Relaxed structures from a DFT study of the etch step ClF3(g) → ClF2 (near the surface, with no covalent bond to it) + F (on 1 B), where the ClF2 is held as an anion (ClF3 breaking its Cl-F bond) on monolayer h-BN

They can include metastable forms, forms that only their symmetry keeps from distorting, and reference structures, such as a clean host or a free molecule. Many lattices were held, and may come from another functional. Learned potentials proposed many of the starting structures, and made any amorphous part.

A slab (25 B, 1 Cl, 3 F and 25 N atoms), relaxed in r2SCAN+rVV10 with the first atom held:
54
Lattice="12.5026 0 0 -6.2513 10.8276 0 0 0 17.5" pbc="T T F"
B 0 1.444 6.028
N 1.25 0.723 6.026
N 3.75 0.723 6.045
N 6.251 0.723 6.048
N 8.752 0.724 6.046
N 11.252 0.724 6.037
B 2.5 1.444 6.035
B 5.001 1.445 6.046
B 7.502 1.445 6.046
B 10.003 1.446 6.035
N 0 2.89 6.01
N 2.5 2.889 6.027
N 5.001 2.889 6.044
N 7.502 2.889 6.044
N 10.002 2.889 6.023
B -1.251 3.612 6.011
B 1.251 3.611 6.005
B 3.752 3.611 6.034
B 6.252 3.611 6.045
B 8.752 3.611 6.034
N -1.25 5.054 6.015
N 1.251 5.054 6.009
N 3.751 5.054 6.036
N 6.251 5.054 6.046
N 8.752 5.054 6.038
B -2.5 5.777 6.033
B 0 5.778 6.02
B 2.501 5.777 6.026
B 5.002 5.777 6.044
B 7.502 5.776 6.045
N -2.5 7.22 6.041
N 0 7.22 6.03
N 2.501 7.22 6.037
N 5.001 7.22 6.047
N 7.502 7.22 6.047
B -3.75 7.942 6.046
B -1.25 7.941 6.04
B 1.25 7.942 6.038
B 3.751 7.942 6.045
B 6.252 7.942 6.048
N -3.751 9.385 6.046
N -1.25 9.385 6.046
N 1.251 9.386 6.046
N 3.751 9.386 6.048
N 6.251 9.385 6.046
B -5.001 10.107 6.041
B -2.501 10.107 6.046
B 0 10.107 6.047
B 2.501 10.108 6.047
B 5.001 10.108 6.045
F -1.11 3.405 9.023
F 0.773 2.071 9.167
Cl 0.458 3.76 9.179
F 0.014 5.421 9.165

A slab (25 B, 1 Cl, 3 F and 25 N atoms), relaxed in r2SCAN+rVV10 with the first atom held:
54
Lattice="12.5026 0 0 -6.2513 10.8276 0 0 0 17.5" pbc="T T F"
B 0 1.444 6.028
N 3.754 0.732 5.794
N 6.256 0.731 5.807
B 2.513 1.46 5.849
B 5.004 1.454 5.793
B 7.504 1.453 5.836
N 2.504 2.897 5.787
N 5.005 2.897 5.786
N 7.507 2.896 5.823
B 3.754 3.617 5.8
B 6.256 3.618 5.821
N 3.754 5.061 5.845
B -2.498 10.117 5.844
B 0.004 10.115 5.846
N 1.246 0.733 5.876
N 8.758 0.727 5.876
B 8.761 3.613 5.928
N 6.256 5.061 5.855
B 2.505 5.781 5.903
B 5.006 5.781 5.862
B 7.508 5.78 5.907
N -2.497 7.229 5.918
N 0.002 7.226 5.926
N 2.504 7.225 5.896
N 5.005 7.225 5.889
N 7.505 7.226 5.902
B -3.746 7.949 5.896
B 1.253 7.947 5.899
B 3.755 7.945 5.897
B 6.254 7.944 5.904
B -1.248 7.95 5.911
N -3.749 9.393 5.866
N -1.248 9.393 5.86
N 1.254 9.39 5.869
N 3.755 9.39 5.909
N 6.255 9.392 5.921
B -4.998 10.107 5.895
B 2.504 10.11 5.887
B 5.002 10.115 5.947
N 11.255 0.725 6.003
B 10.003 1.453 5.975
N 9.998 2.887 6.04
B 1.269 3.618 5.985
N 1.252 5.057 5.965
N 8.758 5.061 5.96
B -2.485 5.785 6.016
B -0.012 5.782 6.03
N 0.023 2.885 6.199
N -1.248 5.08 6.154
B -1.287 3.624 6.617
F -1.409 3.573 8.016
F 2.045 1.279 8.377
Cl 1.485 2.973 8.73
F 0.993 4.631 8.998

A slab (25 B, 1 Cl, 3 F and 25 N atoms), relaxed in r2SCAN+rVV10 with the first atom held:
54
Lattice="12.5026 0 0 -6.2513 10.8276 0 0 0 17.5" pbc="T T F"
B 0 1.444 6.028
N 1.249 0.723 6.026
N 3.749 0.723 6.05
N 8.751 0.723 6.049
N 11.252 0.724 6.039
B 2.499 1.444 6.037
B 7.5 1.445 6.05
B 10.001 1.445 6.039
N -0.001 2.89 6.01
N 2.499 2.889 6.029
N 5 2.889 6.05
N 7.5 2.889 6.048
N 10 2.889 6.027
B -1.253 3.612 6.013
B 1.25 3.611 6.005
B 3.75 3.611 6.039
B 8.75 3.611 6.039
N -1.251 5.054 6.02
N 1.249 5.054 6.013
N 3.75 5.055 6.044
N 8.751 5.055 6.045
B -2.501 5.777 6.039
B -0.002 5.778 6.025
B 2.499 5.777 6.031
N -2.502 7.22 6.048
N -0.001 7.22 6.036
N 2.5 7.22 6.043
B -1.251 7.942 6.047
B 1.249 7.941 6.044
N 6.25 9.386 6.049
B -5.002 10.107 6.044
B 5.001 10.107 6.048
N 6.25 0.723 6.053
B 4.999 1.445 6.052
B 6.25 3.611 6.051
N 6.25 5.055 6.053
B 5 5.777 6.051
B 7.501 5.777 6.051
N 5 7.22 6.053
N 7.501 7.22 6.053
B -3.752 7.942 6.052
B 3.75 7.942 6.051
B 6.251 7.942 6.053
N -3.752 9.385 6.051
N -1.252 9.385 6.053
N 1.249 9.385 6.052
N 3.75 9.386 6.052
B -2.502 10.107 6.053
B -0.001 10.106 6.053
B 2.499 10.107 6.052
F -1.039 3.37 9.009
F 0.833 2.02 9.123
Cl 0.532 3.711 9.16
F 0.102 5.375 9.17

A slab (25 B, 1 Cl, 3 F and 25 N atoms, net moment 2 μB), relaxed in r2SCAN+rVV10 with the first atom held:
54
Lattice="12.5026 0 0 -6.2513 10.8276 0 0 0 17.5" pbc="T T F"
B 0 1.444 6.028
N 3.743 0.723 5.828
N 6.246 0.724 5.842
B 4.99 1.446 5.824
N 2.491 2.889 5.759
N 4.992 2.891 5.797
B 3.74 3.61 5.784
B 6.239 3.614 5.845
N 3.742 5.056 5.816
N 1.239 0.726 5.889
N 8.746 0.724 5.878
B 7.495 1.444 5.863
B 2.496 1.45 5.862
N 7.495 2.893 5.868
N 1.24 5.054 5.876
N 6.241 5.056 5.868
B 0.001 5.781 5.944
B 2.495 5.776 5.851
B 4.99 5.777 5.857
B 7.491 5.777 5.914
N -2.511 7.221 5.919
N -0.006 7.221 5.883
N 2.492 7.221 5.859
N 4.992 7.221 5.884
N 7.492 7.222 5.912
B -3.765 7.948 5.91
B -1.255 7.945 5.903
B 1.244 7.945 5.875
B 3.743 7.943 5.881
B 6.24 7.944 5.909
N -3.761 9.388 5.887
N -1.257 9.384 5.875
N 1.244 9.387 5.87
N 3.743 9.387 5.901
N 6.242 9.388 5.926
B -5.01 10.109 5.907
B -2.512 10.112 5.871
B -0.005 10.109 5.863
B 2.494 10.109 5.884
B 4.992 10.11 5.943
N 11.246 0.725 5.997
B 9.994 1.45 5.965
N 9.988 2.885 6.046
B 1.254 3.604 5.95
B 8.745 3.609 5.953
N 8.74 5.059 5.955
B -2.522 5.784 5.981
N -1.257 5.067 6.073
N 0.015 2.883 6.173
B -1.28 3.612 6.588
F -1.396 3.67 7.985
F 2.204 1.658 8.449
Cl 1.594 3.347 8.7
F 1.035 5.018 8.863

A slab (25 B, 1 Cl, 3 F and 25 N atoms), relaxed in r2SCAN+rVV10 with the first atom held:
54
Lattice="12.5026 0 0 -6.2513 10.8276 0 0 0 17.5" pbc="T T F"
B 0 1.444 6.028
N 1.251 0.723 6.034
N 3.751 0.723 6.044
N 8.752 0.723 6.05
N 11.253 0.724 6.04
B 2.501 1.445 6.029
B 5.001 1.446 6.048
B 10.002 1.446 6.039
N 0.001 2.889 6.013
N 2.501 2.889 6.01
N 5.001 2.889 6.045
N 7.502 2.889 6.05
N 10.002 2.889 6.023
B -1.253 3.609 6.023
B 1.253 3.611 5.998
B 3.751 3.611 6.031
B 8.752 3.61 6.043
N -1.249 5.054 6.037
N 1.25 5.055 6.005
N 3.751 5.054 6.033
B -2.501 5.776 6.049
B 0.001 5.777 6.023
B 2.502 5.776 6.029
B 5.001 5.776 6.048
N 0 7.22 6.044
N 2.501 7.22 6.045
B 1.252 7.942 6.047
B -5.001 10.107 6.048
N 6.252 0.723 6.053
B 7.502 1.445 6.051
B 6.252 3.611 6.051
N 6.252 5.054 6.052
N 8.752 5.054 6.05
B 7.502 5.776 6.055
N -2.5 7.22 6.055
N 5.001 7.22 6.054
N 7.502 7.22 6.058
B -3.751 7.942 6.057
B -1.25 7.942 6.052
B 3.752 7.942 6.053
B 6.251 7.941 6.057
N -3.75 9.385 6.054
N -1.25 9.385 6.055
N 1.251 9.385 6.054
N 3.751 9.385 6.055
N 6.252 9.385 6.054
B -2.5 10.108 6.052
B 0 10.108 6.054
B 2.501 10.108 6.054
B 5.001 10.107 6.051
F 0.875 2.339 9.019
F -1.246 3.254 9.104
Cl 0.361 3.866 9.135
F 2.011 4.35 9.146

A slab (25 B, 1 Cl, 3 F and 25 N atoms), relaxed in r2SCAN+rVV10 with the first atom held:
54
Lattice="12.5026 0 0 -6.2513 10.8276 0 0 0 17.5" pbc="T T F"
B 0 1.444 6.028
N 1.25 0.723 6.023
N 3.751 0.724 6.043
N 8.752 0.724 6.049
N 11.252 0.724 6.038
B 2.5 1.443 6.03
B 5.001 1.445 6.047
B 7.502 1.445 6.05
B 10.003 1.445 6.041
N 0 2.89 6.009
N 2.5 2.889 6.027
N 5.001 2.889 6.047
N 7.501 2.889 6.048
N 10.002 2.889 6.033
B -1.252 3.612 6.016
B 1.25 3.612 6
B 3.751 3.612 6.037
B 6.252 3.612 6.049
B 8.752 3.611 6.042
N -1.25 5.055 6.018
N 1.25 5.054 6.004
N 3.75 5.055 6.042
N 8.752 5.055 6.042
B -2.501 5.777 6.035
B 0 5.778 6.019
B 2.5 5.778 6.031
B 5.001 5.777 6.049
B 7.502 5.777 6.048
N -2.501 7.22 6.04
N 0 7.22 6.032
N 2.5 7.22 6.041
N 7.501 7.22 6.049
B -3.751 7.942 6.045
B -1.25 7.942 6.041
B 1.25 7.942 6.043
B 3.75 7.942 6.05
N -3.751 9.386 6.044
N -1.25 9.386 6.047
N 6.251 9.386 6.046
B -5.001 10.108 6.039
B -2.501 10.107 6.045
B 5.001 10.108 6.047
N 6.251 0.724 6.051
N 6.251 5.055 6.05
N 5.001 7.22 6.051
B 6.251 7.943 6.051
N 1.25 9.386 6.05
N 3.751 9.386 6.051
B 0 10.107 6.05
B 2.5 10.107 6.052
F 0.454 1.8 9.064
F -0.827 3.725 9.068
Cl 0.767 3.485 9.182
F 0.948 5.189 9.282

A slab (25 B, 1 Cl, 3 F and 25 N atoms), relaxed in r2SCAN+rVV10 with the first atom held:
54
Lattice="12.5026 0 0 -6.2513 10.8276 0 0 0 17.5" pbc="T T F"
B 0 1.444 6.028
N 3.763 0.717 5.975
N 6.264 0.715 5.979
N 8.764 0.715 5.979
N 11.265 0.715 5.979
B 2.526 1.443 6.023
B 5.016 1.438 5.98
B 7.514 1.437 5.981
B 10.013 1.438 5.982
N 0.013 2.88 5.992
N 2.514 2.881 6.007
N 5.014 2.881 5.984
N 7.514 2.881 5.981
N 10.015 2.881 5.982
B -1.24 3.603 5.99
B 1.262 3.604 6.003
B 3.766 3.604 5.994
B 6.265 3.603 5.986
B 8.764 3.602 5.985
N -1.238 5.046 5.988
N 1.263 5.045 5.995
N 3.764 5.047 5.991
N 6.264 5.046 5.989
N 8.764 5.046 5.987
B -2.488 5.768 5.99
B 0.012 5.768 5.993
B 2.513 5.768 5.995
B 5.014 5.768 5.992
B 7.515 5.767 5.992
N -2.488 7.212 5.989
N 0.012 7.212 5.991
N 2.513 7.212 5.992
N 5.014 7.211 5.994
N 7.514 7.211 5.996
B -3.738 7.931 5.992
B -1.238 7.934 5.992
B 1.262 7.934 5.992
B 3.763 7.934 5.994
B 6.264 7.93 6
N -3.739 9.376 5.99
N -1.239 9.378 5.989
N 1.262 9.378 5.987
N 3.764 9.378 5.991
N 6.264 9.376 6.012
B -4.987 10.085 6.029
B -2.487 10.099 5.995
B 0.012 10.099 5.987
B 2.512 10.1 5.987
B 5.012 10.099 5.998
N 1.264 0.715 6.107
Cl 1.319 0.663 8.794
F -3.368 10.728 8.831
F -0.247 1.428 8.851
F 1.319 0.646 10.44
